Relaxed structures: Zn0.5625Cd0.4375Se/Zn0.1875Mg0.8125Se on InP(001)

Each layer is strained to the substrate's lattice, and an alloy is one quasirandom cell.

A superlattice of the two layers (Cd11Mg20Se48Zn17), relaxed in r2SCAN:
96
Lattice="8.3226 0 0 0 8.3226 0 0 0 34.9854" pbc="T T T"
Zn 0.02 0.02 0.643
Zn 4.136 0.022 0.633
Zn 0.023 4.134 0.697
Cd 4.129 4.139 0.663
Se 6.234 0.005 1.923
Se 2.083 0.087 2.012
Se 6.339 4.163 2.1
Se 1.977 4.048 2.194
Zn 2.057 1.998 3.56
Cd 6.243 2.018 3.617
Cd 2.066 6.294 3.591
Cd 6.252 6.313 3.608
Se 4.021 1.958 5.046
Se 0.123 1.945 5.066
Se 0.002 6.347 5.216
Se 4.154 6.346 5.195
Zn 0.035 0.032 6.596
Zn 4.113 0.036 6.59
Cd 0.048 4.1 6.584
Cd 4.107 4.105 6.583
Se 6.244 0.121 7.879
Se 2.063 0.006 8.011
Se 6.239 4.044 8.112
Se 2.078 4.166 8.247
Zn 6.265 2.008 9.445
Zn 2.058 2.018 9.457
Zn 2.057 6.318 9.464
Cd 6.268 6.315 9.454
Se 4.162 1.948 10.746
Se 0.001 2.051 10.834
Se 4.045 6.363 10.878
Se 0.119 6.261 10.964
Zn 0.038 4.117 12.227
Cd 4.113 4.112 12.247
Zn 0.037 0.039 12.268
Zn 4.122 0.041 12.27
Se 6.241 0.014 13.53
Se 6.359 4.16 13.623
Se 2.079 0.133 13.668
Se 1.954 4.035 13.764
Zn 2.047 2.048 15.211
Cd 6.273 2.051 15.196
Cd 2.051 6.278 15.157
Cd 6.281 6.285 15.168
Se 4.056 2.086 16.638
Se 0.105 2.009 16.724
Se 4.165 6.244 16.728
Se 0.006 6.319 16.816
Zn 0.027 0.027 18.187
Mg 4.148 0.026 18.153
Mg 0.02 4.143 18.153
Mg 4.143 4.143 18.155
Se 2.032 0.01 19.618
Se 6.305 0.027 19.572
Se 6.252 4.147 19.607
Se 2.073 4.161 19.651
Mg 2.052 2.079 21.114
Mg 6.278 2.08 21.098
Mg 2.049 6.253 21.105
Mg 6.283 6.255 21.063
Se 4.169 2.082 22.526
Se 4.177 6.248 22.508
Se 8.321 2.086 22.645
Se 8.316 6.243 22.634
Zn 0.002 0.005 23.996
Zn 0 4.162 24.005
Mg 4.167 4.169 23.987
Mg 4.167 8.322 23.979
Se 2.03 0.002 25.395
Se 6.299 0.003 25.398
Se 2.024 4.163 25.415
Se 6.303 4.163 25.418
Mg 2.042 2.071 26.893
Mg 6.28 2.071 26.891
Mg 2.042 6.255 26.887
Mg 6.281 6.256 26.886
Se 4.163 2.085 28.33
Se 4.163 6.24 28.319
Se 8.32 2.032 28.427
Se 8.321 6.285 28.417
Mg 4.167 4.168 29.818
Mg 4.165 8.319 29.805
Zn 8.314 8.313 29.817
Mg 8.317 4.164 29.855
Se 2.014 8.315 31.221
Se 6.306 8.307 31.244
Se 2.088 4.168 31.307
Se 6.235 4.176 31.328
Mg 2.042 2.055 32.729
Mg 6.279 2.056 32.744
Mg 2.044 6.267 32.756
Mg 6.282 6.267 32.801
Se 4.154 1.969 34.142
Se 4.141 6.351 34.194
Se 0.006 2.093 34.276
Se 0.027 6.225 34.327
